Relaxed structures from a DFT study of the gas-phase abstraction SiCl(CH3)3 + H → SiCl(CH2)(CH3)2 + H2

They can include metastable forms and fragments. Learned potentials proposed many of the starting structures.

A free molecule (3 C, 1 Cl, 8 H and 1 Si atoms, doublet), relaxed in ωB97X-D3(BJ):
13
pbc="F F F"
C -1.038 -1.393 -0.754
H -0.691 -1.979 -1.612
H -1.945 -1.776 -0.273
Si -0.244 0.187 -0.25
C -0.524 0.538 1.554
H -1.6 0.544 1.787
H -0.04 -0.231 2.177
H -0.109 1.52 1.828
C 1.557 0.213 -0.713
H 2.005 1.189 -0.474
H 2.108 -0.568 -0.164
H 1.685 0.033 -1.791
Cl -1.163 1.723 -1.314
